Relaxed structures from a DFT study of an O vacancy near the interface of HfO2/SiO2 on Si(110)

They can include metastable forms and reference structures, such as a clean host or a free molecule. Learned potentials proposed many of the starting structures, and made any amorphous part.

A periodic cell (H8Hf68O259Si244, charge +1, net moment 1 μB), relaxed in HSE06:
579
Lattice="10.8885 11.549 0 -10.8885 11.549 0 -0.6497 0.8591 35.8661" pbc="T T T"
Si 2.401 5.857 0.188
Si 2.4 17.409 0.187
Si -2.866 6 0.303
Si 1.178 7.91 0.331
Si -4.172 7.976 0.275
Si 6.713 7.978 0.275
Si -8.339 9.863 0.254
Si 2.547 9.864 0.259
Si -2.982 10.041 0.343
Si 7.904 10.041 0.344
Si -2.868 17.553 0.294
Si 1.177 19.462 0.331
Si -4.12 15.514 0.365
Si 6.767 15.513 0.367
Si -4.384 11.932 0.533
Si 6.502 11.934 0.529
Si -2.777 13.601 0.529
Si 8.11 13.6 0.53
Si -8.298 13.687 0.482
Si 2.591 13.689 0.478
Si 1.114 3.944 0.555
Si -9.651 11.775 0.569
Si 1.237 11.777 0.569
Si 1.114 15.494 0.552
Si 3.93 5.964 2.092
Si 3.93 17.514 2.091
Si -5.579 7.908 2.194
Si 5.307 7.909 2.194
Si -6.996 9.799 2.229
Si 3.891 9.799 2.231
Si -1.548 5.981 2.29
Si -0.165 7.919 2.293
Si -1.556 9.856 2.273
Si -5.534 15.618 2.283
Si 5.353 15.617 2.284
Si -1.548 17.53 2.283
Si -0.166 19.469 2.293
Si -1.558 21.405 2.274
Si -1.446 2.099 2.431
Si -5.705 11.755 2.409
Si 5.182 11.756 2.405
Si -1.446 13.649 2.43
Si -6.953 13.727 2.389
Si 3.934 13.728 2.386
Si -0.118 0.171 2.459
Si -0.191 4.057 2.459
Si -0.119 11.721 2.458
Si -0.191 15.607 2.456
Si 2.593 5.988 4.12
Si 2.593 17.537 4.119
Si -2.88 5.996 4.22
Si -4.268 7.894 4.17
Si 1.192 7.892 4.215
Si 6.621 7.894 4.168
Si -8.318 9.794 4.202
Si -2.892 9.809 4.213
Si 2.57 9.795 4.204
Si 7.996 9.81 4.214
Si -4.246 11.734 4.248
Si 6.642 11.735 4.245
Si -4.226 15.622 4.232
Si 6.663 15.621 4.234
Si -2.879 17.546 4.214
Si 1.192 19.441 4.215
Si 1.211 4.089 4.316
Si -9.638 11.733 4.312
Si 1.25 11.734 4.31
Si -8.344 13.707 4.276
Si -2.904 13.669 4.264
Si 2.543 13.707 4.274
Si 7.986 13.669 4.265
Si 1.21 15.639 4.313
Si -1.526 5.986 6.146
Si 3.917 5.978 6.098
Si -5.607 7.889 6.103
Si 5.282 7.891 6.1
Si -6.95 9.812 6.13
Si -1.527 9.809 6.145
Si 3.938 9.813 6.129
Si 5.281 11.748 6.149
Si -5.602 15.611 6.137
Si 5.287 15.611 6.138
Si -1.526 17.536 6.141
Si 3.917 17.526 6.097
Si -1.527 21.359 6.146
Si -1.519 2.128 6.183
Si -0.164 4.066 6.226
Si -0.147 7.893 6.153
Si -5.607 11.746 6.152
Si -0.167 11.741 6.162
Si 10.723 11.741 6.166
Si -6.951 13.684 6.162
Si -1.52 13.677 6.18
Si 3.937 13.685 6.159
Si -0.165 15.616 6.222
Si -0.147 19.442 6.153
Si -2.898 5.981 8.048
Si -4.276 7.887 8.033
Si 6.613 7.889 8.03
Si -9.658 11.742 8.034
Si 1.229 11.743 8.028
Si -2.899 17.532 8.042
Si 1.213 4.049 8.144
Si 2.58 5.964 8.067
Si 1.232 7.903 8.062
Si -8.303 9.821 8.066
Si -2.912 9.806 8.063
Si 2.585 9.823 8.064
Si 7.977 9.809 8.063
Si -4.255 11.75 8.069
Si 6.635 11.753 8.065
Si -8.313 13.679 8.079
Si -2.889 13.677 8.104
Si 2.574 13.681 8.074
Si 8.003 13.679 8.109
Si -4.249 15.599 8.061
Si 1.21 15.598 8.14
Si 6.64 15.599 8.064
Si 2.579 17.512 8.066
Si 1.231 19.451 8.062
Si -1.469 5.994 9.908
Si 5.246 7.886 9.948
Si -0.19 11.726 9.864
Si -1.471 17.545 9.901
Si -0.184 23.276 9.874
Si -1.478 2.121 10.017
Si 3.918 5.93 10.031
Si -5.639 7.881 9.955
Si -0.134 7.914 9.967
Si -6.977 9.821 10.03
Si -1.533 9.813 9.97
Si 3.911 9.826 10.028
Si -5.623 11.749 9.979
Si 5.267 11.754 9.973
Si -6.994 13.683 10.028
Si -1.485 13.667 10.01
Si 3.892 13.686 10.022
Si -5.581 15.575 10.001
Si 5.307 15.576 10.004
Si 3.913 17.478 10.031
Si -0.136 19.465 9.968
Si -1.532 21.365 9.973
Si -0.157 4.069 10.074
Si -0.163 15.617 10.069
Si 1.121 11.729 11.749
Si -2.793 5.992 11.799
Si -4.179 7.871 11.778
Si 6.702 7.878 11.77
Si -9.761 11.727 11.762
Si 6.668 11.772 11.846
Si -4.028 15.572 11.792
Si 6.857 15.57 11.8
Si -2.799 17.551 11.788
Si 1.25 7.861 11.874
Si -2.857 9.82 11.927
Si 8.026 9.827 11.927
Si -4.227 11.761 11.855
Si -8.514 13.714 11.862
Si 2.368 13.713 11.851
Si 1.242 19.413 11.878
Si 2.551 5.934 11.99
Si -8.365 9.836 11.967
Si 2.518 9.841 11.962
Si -2.789 13.598 11.968
Si 8.108 13.607 11.976
Si 2.539 17.483 11.984
Si 1.036 4.066 12.129
Si 1.026 15.612 12.123
Si -5.502 15.645 13.521
Si 5.373 15.645 13.521
Si -5.739 11.966 13.616
Si 5.155 11.979 13.599
Si -7.038 13.885 13.604
Si 3.838 13.887 13.596
Si -5.499 7.989 13.674
Si 5.383 8.007 13.666
Si -6.792 9.899 13.744
Si 4.094 9.921 13.731
Si -0.139 11.704 13.693
Si -0.137 23.253 13.705
Si -1.599 5.986 13.804
Si 4.083 6.001 13.798
Si -0.076 7.776 13.774
Si -1.401 9.677 13.821
Si -1.61 17.545 13.792
Si 4.069 17.546 13.789
Si -0.086 19.34 13.78
Si -1.414 21.236 13.827
Si -1.665 1.899 14.104
Si -1.68 13.435 14.093
Si -0.466 15.53 14.13
Si -0.434 3.985 14.15
O -9.67 11.847 14.689
O 1.219 11.85 14.67
H 5.877 12.222 14.849
H -2.584 6.195 14.902
H -5.027 12.225 14.868
H -2.602 17.752 14.884
O -4.539 8.298 14.973
O 6.351 8.347 14.95
O -7.568 14.328 15.145
O 3.297 14.328 15.125
O 0.821 7.799 15.187
O -5.226 15.508 15.195
O 5.636 15.506 15.19
O 0.808 19.403 15.192
O 3.535 5.476 15.304
O -2.135 9.308 15.261
O 3.51 17.022 15.283
O -2.141 20.886 15.278
O -7.058 9.646 15.365
O 3.854 9.705 15.361
O -2.657 13.007 15.383
O 8.251 13.032 15.402
O 0.263 4.211 15.668
O 0.199 15.764 15.651
Si -6.745 15.583 15.829
Si 4.113 15.581 15.833
Si -3.605 9.197 15.924
Si 7.268 9.234 15.925
O -4.037 10.754 16.101
O 6.858 10.795 16.132
Si 1.244 11.528 16.238
Si -9.613 11.542 16.257
O 0.417 10.148 16.392
O 0.413 21.738 16.457
Si 0.913 8.619 16.562
Si -3.287 12.112 16.6
Si 7.627 12.144 16.626
Si 0.886 20.193 16.585
Si -7.451 9.873 16.89
Si 3.436 9.902 16.883
O -8.16 11.332 16.915
O 2.688 11.339 16.924
O 0.508 12.693 17.014
O -10.267 12.754 17.044
Si -0.091 4.498 17.201
O 2.411 8.67 17.174
Si -0.197 16.027 17.18
O 2.379 20.226 17.213
O 7.163 8.485 17.343
O -1.569 16.885 17.346
O -1.429 5.397 17.379
O -3.667 8.469 17.353
O -6.8 15.465 17.437
O 4.057 15.473 17.424
O -4.398 12.927 17.487
O 6.551 12.974 17.536
O -2.12 11.661 17.632
O 8.806 11.674 17.641
O -0.043 8.015 17.689
O -0.109 19.577 17.674
O 1.123 5.222 18.009
O -0.511 14.692 18.028
O 0.977 16.798 17.983
O -0.431 3.181 18.077
O -6.364 9.884 18.092
O 4.51 9.904 18.097
Si 0.492 1.934 18.442
Si 0.468 13.48 18.394
O -3.914 17.427 18.625
Si -2.197 5.749 18.733
O -3.787 5.864 18.669
Si -2.326 17.26 18.698
O 1.918 13.89 19.005
Si -4.435 13.324 19.06
Si 6.529 13.349 19.118
O -8.946 13.889 19.147
O -1.874 7.323 19.196
Hf -4.002 7.934 19.182
Si -0.383 8.015 19.245
O -1.959 18.833 19.157
Hf -4.085 19.466 19.15
Si -0.458 19.509 19.223
O -3.732 14.736 19.276
Hf -7.265 15.203 19.282
Hf 3.66 15.281 19.334
O 7.343 14.696 19.373
Hf -1.775 11.149 19.481
Hf 9.088 11.091 19.482
O -0.101 0.984 19.636
Si 1.295 5.557 19.607
Si 4.198 9.468 19.647
O -0.108 12.564 19.635
Si 1.2 17.06 19.583
O -6.083 7.915 19.69
O 4.73 7.886 19.655
Si -6.646 9.485 19.656
O -5.974 13.55 19.693
O 2.894 5.557 19.832
O 5.025 13.617 19.756
O 2.784 17.084 19.799
O -3.174 9.636 19.886
O 7.685 9.601 19.856
O -3.657 12.177 19.944
O 0.635 6.996 19.98
O -0.505 9.461 19.958
O 7.256 12.138 19.975
O 0.544 18.505 19.978
O -0.556 20.937 19.985
O -1.836 4.957 20.097
O -8.137 9.817 20.136
O 2.714 9.802 20.124
O -1.983 16.492 20.083
O 0.675 4.379 20.513
O 0.504 15.917 20.481
O 5.031 16.37 20.487
Hf -3.877 4.56 20.72
O -5.655 10.15 20.74
O 5.215 10.096 20.734
O -6.012 16.041 20.726
Hf -3.958 16.051 20.743
O -4.151 6.728 21.02
O -4.32 18.169 21.007
Hf -9.333 12.924 21.099
Hf 1.609 13.029 21.059
O 3.006 14.508 21.121
Hf 4.391 6.601 21.401
Hf 4.539 18.213 21.446
O 9.027 11.232 21.522
O -1.869 11.331 21.517
Hf 6.885 10.738 21.596
Hf -3.977 10.793 21.604
O 3.17 12.037 21.777
O -7.702 12.109 21.779
Hf -0.772 4.565 21.926
Hf -6.274 13.718 21.919
Hf -0.83 16.305 21.933
O 3.065 7.965 22.009
O -10.145 11.219 21.976
O 0.715 11.218 21.978
Hf 4.586 13.656 21.973
O -4.403 14.504 22.031
O 3.122 19.537 22.035
O -1.32 7.521 22.099
Hf -8.39 9.981 22.14
Hf 2.477 10.011 22.134
O 6.378 14.633 22.066
O -1.406 18.881 22.098
Hf -0.894 9.492 22.231
Hf -0.955 20.889 22.213
O -2.765 5.029 22.504
O -2.886 16.549 22.53
O -3.127 20.69 22.549
O -3.091 9.245 22.603
O 5.651 12.003 22.618
O -5.262 12.07 22.588
O 0.999 2.243 22.744
O -1.487 2.81 22.689
O -1.405 14.506 22.75
O 3.284 5.587 22.782
Hf -3.106 7.142 22.803
O 1.034 13.705 22.824
O 3.423 17.147 22.795
Hf -3.25 18.613 22.822
O 0.946 8.814 22.949
O 0.93 20.311 22.878
O 0.44 5.548 23.014
O 0.554 17.112 22.975
O -5.249 7.414 23.103
O 5.542 7.367 23.106
Hf 10.086 12.385 23.229
Hf -0.739 12.474 23.241
Hf 1.717 6.987 23.452
Hf 1.803 18.531 23.452
O -7.19 14.509 23.552
O 3.76 14.453 23.717
O -7.116 10.043 23.751
O 3.769 10.018 23.758
Hf 7.548 14.433 23.759
Hf -3.292 14.478 23.761
O -1.084 10.545 23.894
O 8.202 12.474 23.885
O -2.655 12.56 23.876
O -1.115 21.99 23.855
O 5.985 16.222 24.444
Hf -5.933 11.718 24.541
O -4.946 16.248 24.451
Hf 4.021 16.392 24.532
Hf -6.906 16.461 24.528
Hf -5.996 8.512 24.616
Hf 4.854 8.491 24.625
O 6.27 10.103 24.606
O -4.617 10.17 24.59
Hf 4.954 11.67 24.574
O -2.548 6.702 24.744
Hf -8.997 13.874 24.7
Hf 1.913 13.862 24.736
O -2.588 18.249 24.743
O 3.304 7.095 24.811
O 6.042 13.41 24.801
O -4.859 13.453 24.793
O 3.35 18.686 24.83
O -10.682 12.7 24.948
O 0.191 12.739 25.013
O -7.761 12.394 25.209
O 2.097 4.285 25.263
O 3.125 12.333 25.25
O 2.094 15.843 25.261
O 0.695 18.358 25.346
O 0.679 6.814 25.357
Hf 8.262 10.514 25.409
Hf -2.621 10.56 25.391
O -2.945 3.505 25.642
O -2.966 15.083 25.672
Hf -3.742 5.444 26.006
O -5.018 7.092 25.983
O -1.24 9.194 25.962
Hf -3.769 16.995 26.036
O -5.053 18.64 25.998
O -1.229 20.717 25.974
Hf -1.104 7.328 26.119
Hf -1.095 18.849 26.105
O 8.921 12.003 26.438
O -1.987 12.031 26.461
O -6.382 9.238 26.572
O 4.49 9.235 26.593
O -5.68 11.818 26.608
O 5.239 11.805 26.628
O 3.898 16.969 26.646
O 3.877 5.432 26.657
Hf -4.475 13.902 26.745
Hf 6.427 13.894 26.749
Hf 1.741 5.697 26.814
Hf 1.755 17.233 26.805
O -9.312 13.614 26.851
O 1.605 13.614 26.886
Hf -10.976 12.077 27.032
Hf -0.1 12.091 27.049
O -3.552 9.893 27.053
O 7.344 9.874 27.078
O -6.5 14.133 27.201
O 4.405 14.119 27.212
O -2.318 6.141 27.326
O -9.156 10.846 27.341
O -2.317 17.683 27.322
Hf -6.43 7.349 27.444
O 1.729 10.846 27.376
Hf -7.654 12.373 27.392
Hf 3.241 12.359 27.413
O -4.679 15.827 27.431
O 6.231 15.824 27.405
Hf 4.445 7.35 27.477
O 0.13 4.687 27.561
O 2.434 7.557 27.605
O 0.146 16.238 27.569
O 2.445 19.1 27.595
Hf -5.195 10.232 27.904
Hf 5.696 10.218 27.923
O -0.129 7.426 27.974
O -0.128 18.971 27.963
Hf 1.108 9.056 28.282
Hf 1.115 20.593 28.259
Hf -6.513 15.746 28.441
Hf 4.403 15.751 28.431
O -0.43 1.761 28.462
O 2.439 4.575 28.472
O -0.503 10.47 28.479
O -4.074 13.126 28.487
O 6.841 13.159 28.498
O -0.427 13.331 28.474
O 2.463 16.114 28.469
O -0.488 22.02 28.472
Hf 1.016 3.062 28.686
Hf 1.039 14.61 28.707
O -5.558 8.525 28.917
O 5.335 8.513 28.94
Hf -1.136 5.683 28.986
O 4.281 11.447 29.011
O -6.631 11.453 28.991
Hf -1.124 17.23 28.985
O -6.003 17.623 29.04
O 4.907 17.631 29.016
O -8.269 13.404 29.237
O 2.628 13.389 29.266
O -2.645 4.629 29.732
O -2.839 11.284 29.693
O 8.059 11.294 29.678
O -2.637 16.176 29.724
Si -1.358 22.206 29.841
Si -1.361 10.662 29.854
Si -3.588 12.694 29.956
Si 7.319 12.704 29.962
O 0.178 4.346 30.125
O 1.749 8.969 30.077
O 0.19 15.907 30.132
O 1.736 20.509 30.062
O -6.225 14.852 30.328
O 4.68 14.856 30.323
O -1.602 9.195 30.383
O -1.63 20.737 30.351
O -1.175 6.753 30.642
Hf -5.529 7.246 30.625
Hf 5.358 7.232 30.649
Hf -6.803 12.697 30.579
Hf 4.102 12.701 30.595
O -2.576 13.746 30.611
O 8.333 13.751 30.624
O -1.167 18.304 30.64
O -0.45 11.525 30.86
O -4.881 12.453 30.882
O 6.027 12.46 30.889
O -0.453 23.057 30.865
O -3.669 7.617 31.003
O -3.666 19.142 31.022
Si -2.721 3.748 31.075
Si -2.725 15.293 31.065
Si -2.105 7.926 31.217
Si -2.102 19.474 31.211
O -6.906 8.406 31.364
O 3.99 8.404 31.385
Si 2.398 8.498 31.502
Si 2.39 20.044 31.487
O 0.426 2.328 31.638
O 0.431 13.884 31.639
Si 0.049 3.908 31.702
Si 0.047 15.463 31.705
Si -5.702 15.601 31.727
Si 5.194 15.609 31.722
O -6.048 17.15 31.71
O 4.853 17.16 31.691
O 1.793 7.056 31.915
O -4.106 15.452 31.873
O 6.788 15.451 31.886
O 1.791 18.602 31.911
O -1.501 4.091 32.106
O -7.602 11.788 32.115
O 3.302 11.788 32.129
Si -11.107 12.46 32.133
Si -0.213 12.467 32.133
O -1.507 15.633 32.098
O 1.104 4.673 32.649
O 1.989 21.077 32.645
O 1.997 9.53 32.66
O 1.096 16.226 32.661
O -1.921 8.316 32.773
O -6.462 14.667 32.832
O 4.425 14.679 32.826
O -1.901 19.885 32.76
O -1.597 12.673 32.935
O 9.287 12.668 32.937
Si -8.608 11.036 33.136
Si 2.287 11.04 33.144
O -10.023 11.801 33.109
O 0.872 11.805 33.107
Si 1.287 6.205 33.182
Si 1.284 17.76 33.183
O -0.184 6.623 33.667
O -0.185 18.182 33.67
Si -1.311 7.673 34.1
Si -1.311 19.237 34.094
O 2.268 6.417 34.474
Si -1.919 12.705 34.512
Si 8.969 12.704 34.514
Si -6.527 14.619 34.463
Si 4.362 14.624 34.458
O 2.268 17.973 34.473
O -8.144 10.936 34.696
O 2.746 10.943 34.705
O -2.46 6.881 34.908
H -5.721 8.801 34.949
H 5.163 8.805 34.949
O -2.709 11.339 34.902
O 8.179 11.338 34.905
O -2.732 14.046 34.936
O 8.156 14.045 34.937
O -8.068 14.629 34.945
O 2.822 14.63 34.941
O -2.471 18.448 34.892
O -0.625 8.827 35.003
O -5.846 13.251 35.013
O 5.045 13.256 35.006
O -5.762 15.966 34.962
O 5.127 15.97 34.961
O -0.628 20.384 35.006
O -0.502 1.248 35.239
O -0.501 12.797 35.237
H -0.48 4.628 35.283
H -0.481 16.181 35.28
